Relaxed surfaces of Mg10N13FP4 (Cm)

Miller indices refer to the conventional cell with roughly a = 5.7 Å, b = 23.0 Å, c = 4.7 Å, beta = 90.2°. A slab's termination, or an adsorbate's site, needn't be the most stable one. Unless it was free, the lattice is the bulk crystal's, which may come from another functional.

A (010) slab (1 F, 10 Mg, 13 N and 4 P atoms), relaxed in r2SCAN+rVV10 with the first 10 atoms held:
28
Lattice="4.6313 0 0 -0.0011 5.7011 0 0 0 24.1304" pbc="T T F"
Mg 2.23 3.789 10.331
Mg 4.55 1.897 10.354
Mg 2.23 0.939 12.017
Mg 4.549 4.748 11.993
N 2.041 4.579 12.218
N 4.355 1.098 12.276
P 0.051 1.933 13.627
N 1.708 2.242 13.603
N 4.023 3.466 13.567
P 2.375 3.79 13.593
Mg 2.279 3.785 7.245
Mg 4.594 1.934 7.268
N 4.382 3.967 7.334
N 2.065 1.756 7.363
P 2.372 0.935 8.725
P 0.056 4.767 8.71
N 1.713 5.087 8.74
N 4.029 0.615 8.751
N 2.045 1.723 10.113
N 4.361 3.958 10.085
N 4.372 1.12 15.006
N 2.057 4.603 14.953
Mg 2.266 0.92 15.089
Mg 4.551 4.71 15.252
Mg 4.607 2.021 16.833
F 2.011 1.793 16.852
Mg 2.25 3.917 16.96
N 4.408 3.944 17.099

A (010) slab (1 F, 10 Mg, 13 N and 4 P atoms), relaxed in r2SCAN+rVV10:
28
Lattice="4.6313 0 0 -0.0011 5.7011 0 0 0 24.2738" pbc="T T F"
N 2.057 1.729 7.332
Mg 4.589 1.904 7.261
Mg 2.261 3.766 7.276
N 4.358 3.919 7.435
N 4.016 0.607 8.735
P 2.368 0.948 8.723
P 0.043 4.771 8.777
N 1.701 5.095 8.764
N 2.047 1.769 10.083
N 4.376 3.993 10.194
Mg 2.255 3.783 10.257
Mg 4.546 1.871 10.354
Mg 2.216 1.102 12.137
N 4.396 1.073 12.137
F 2.063 4.511 12.137
Mg 4.524 4.818 12.137
Mg 4.546 1.871 13.919
Mg 2.255 3.783 14.017
N 4.376 3.993 14.08
N 2.047 1.769 14.19
N 4.016 0.607 15.539
P 0.043 4.771 15.497
N 1.701 5.095 15.509
P 2.368 0.948 15.551
N 4.358 3.919 16.839
N 2.057 1.729 16.941
Mg 4.589 1.904 17.013
Mg 2.261 3.766 16.998

A (100) slab (4 F, 40 Mg, 52 N and 16 P atoms), relaxed in r2SCAN+rVV10 with the first 56 atoms held:
112
Lattice="4.6313 0 0 0 23.1856 0 0 0 24.4983" pbc="T T F"
N 4.023 8.189 10.011
N 4.023 14.997 10.011
Mg 2.266 1.893 10.317
Mg 2.23 4.954 10.334
P 2.375 8.216 10.334
P 2.375 14.97 10.334
Mg 2.23 18.232 10.334
Mg 2.266 21.293 10.317
N 4.38 1.948 10.531
N 4.355 4.695 10.493
Mg 2.229 11.593 10.488
N 4.406 11.593 10.456
N 4.355 18.491 10.493
N 4.38 21.238 10.531
F 2.069 0 11.034
N 2.041 6.841 11.124
N 2.041 16.345 11.124
N 2.057 9.564 11.157
N 2.057 13.622 11.157
P 0.051 3.343 11.328
Mg 4.549 6.616 11.292
Mg 4.558 9.81 11.263
Mg 4.558 13.375 11.263
Mg 4.549 16.57 11.292
P 0.051 19.842 11.328
Mg 4.537 0 11.351
N 1.707 3.368 11.637
N 1.707 19.818 11.637
N 4.022 3.404 12.861
N 4.022 19.782 12.861
P 2.374 3.377 13.185
Mg 2.229 6.639 13.184
Mg 2.265 9.7 13.167
Mg 2.265 13.486 13.167
Mg 2.229 16.547 13.184
P 2.374 19.808 13.185
Mg 2.228 0 13.339
N 4.406 0 13.307
N 4.354 6.898 13.344
N 4.354 16.288 13.344
N 4.38 9.645 13.381
N 4.38 13.54 13.381
F 2.068 11.593 13.885
N 2.057 2.029 14.008
N 2.04 4.752 13.975
N 2.04 18.433 13.975
N 2.057 21.157 14.008
Mg 4.557 1.782 14.113
Mg 4.548 4.977 14.143
Mg 4.548 18.209 14.143
Mg 4.557 21.403 14.113
P 0.05 8.25 14.179
Mg 4.537 11.593 14.202
P 0.05 14.936 14.179
N 1.707 8.225 14.488
N 1.707 14.961 14.488
N 4.04 3.49 7.18
N 4.04 19.696 7.18
Mg 2.3 0 7.468
Mg 2.294 6.634 7.541
Mg 2.294 16.552 7.541
N 4.422 0 7.561
N 4.357 6.945 7.596
Mg 2.312 9.744 7.594
Mg 2.312 13.441 7.594
N 4.357 16.241 7.596
N 4.404 9.7 7.681
N 4.404 13.486 7.681
P 2.631 3.432 7.808
P 2.631 19.754 7.808
Mg 4.627 1.788 8.215
F 2.08 11.593 8.2
Mg 4.627 21.398 8.215
N 2.032 2.071 8.323
N 2.008 4.823 8.306
Mg 4.611 5.031 8.349
Mg 4.611 18.155 8.349
N 2.008 18.363 8.306
N 2.032 21.114 8.323
P 0.042 8.267 8.444
P 0.042 14.919 8.444
Mg 4.561 11.593 8.514
N 1.709 8.232 8.777
N 1.709 14.953 8.777
N 4.018 8.172 15.718
N 4.018 15.014 15.718
Mg 2.364 1.921 16.02
Mg 2.364 21.265 16.02
Mg 2.275 4.985 16.1
P 2.355 8.225 16.076
P 2.355 14.96 16.076
Mg 2.275 18.2 16.1
N 4.308 4.666 16.205
N 4.395 11.593 16.161
N 4.308 18.52 16.205
N 4.368 1.899 16.265
N 4.368 21.287 16.265
Mg 2.265 11.593 16.401
F 2.072 0 16.56
Mg 0.092 0 16.677
P 0.317 3.325 16.727
P 0.317 19.861 16.727
N 2.043 6.82 16.83
Mg 4.601 9.816 16.85
Mg 4.601 13.369 16.85
N 2.043 16.366 16.83
Mg 4.595 6.611 16.917
N 2.056 9.558 16.892
N 2.056 13.627 16.892
Mg 4.595 16.575 16.917
N 1.755 3.345 17.293
N 1.755 19.841 17.293

A (010) slab (2 F, 20 Mg, 26 N and 8 P atoms), relaxed in r2SCAN+rVV10 with the first 32 atoms held:
56
Lattice="4.6313 0 0 -0.0011 5.7011 0 0 0 35.7232" pbc="T T F"
Mg 2.23 0.939 12.017
Mg 4.549 4.748 11.993
N 2.041 4.579 12.218
N 4.355 1.098 12.276
P 0.051 1.933 13.627
N 1.708 2.242 13.603
N 4.023 3.466 13.567
P 2.375 3.79 13.593
N 2.057 4.613 14.941
N 4.381 1.135 15.023
Mg 2.266 0.922 15.077
Mg 4.558 4.718 15.188
F 2.069 1.639 16.97
Mg 4.538 1.956 16.97
Mg 2.229 3.943 16.97
N 4.406 3.912 16.97
Mg 4.558 4.718 18.753
Mg 2.266 0.922 18.863
N 4.381 1.135 18.918
N 2.057 4.613 18.999
P 0.051 1.933 20.314
N 1.708 2.242 20.338
P 2.375 3.79 20.348
N 4.023 3.466 20.374
N 4.355 1.098 21.665
N 2.041 4.579 21.723
Mg 2.23 0.939 21.924
Mg 4.549 4.748 21.947
Mg 4.55 1.897 23.586
Mg 2.23 3.789 23.609
N 2.042 1.729 23.811
N 4.355 3.948 23.868
Mg 2.277 3.79 7.242
Mg 4.592 1.939 7.272
N 4.379 3.972 7.331
N 2.063 1.761 7.365
P 2.37 0.938 8.727
P 0.053 4.769 8.709
N 1.71 5.09 8.738
N 4.027 0.618 8.753
N 2.043 1.723 10.115
N 4.359 3.959 10.083
Mg 2.23 3.791 10.325
Mg 4.544 1.896 10.362
N 4.025 0.621 25.176
P 2.374 0.939 25.191
P 0.051 4.787 25.21
N 1.706 5.093 25.191
N 2.054 1.753 26.548
N 4.371 3.973 26.591
Mg 2.265 3.772 26.679
Mg 4.552 1.865 26.85
F 2.011 4.647 28.441
Mg 4.606 4.875 28.419
Mg 2.25 1.068 28.557
N 4.406 1.095 28.696
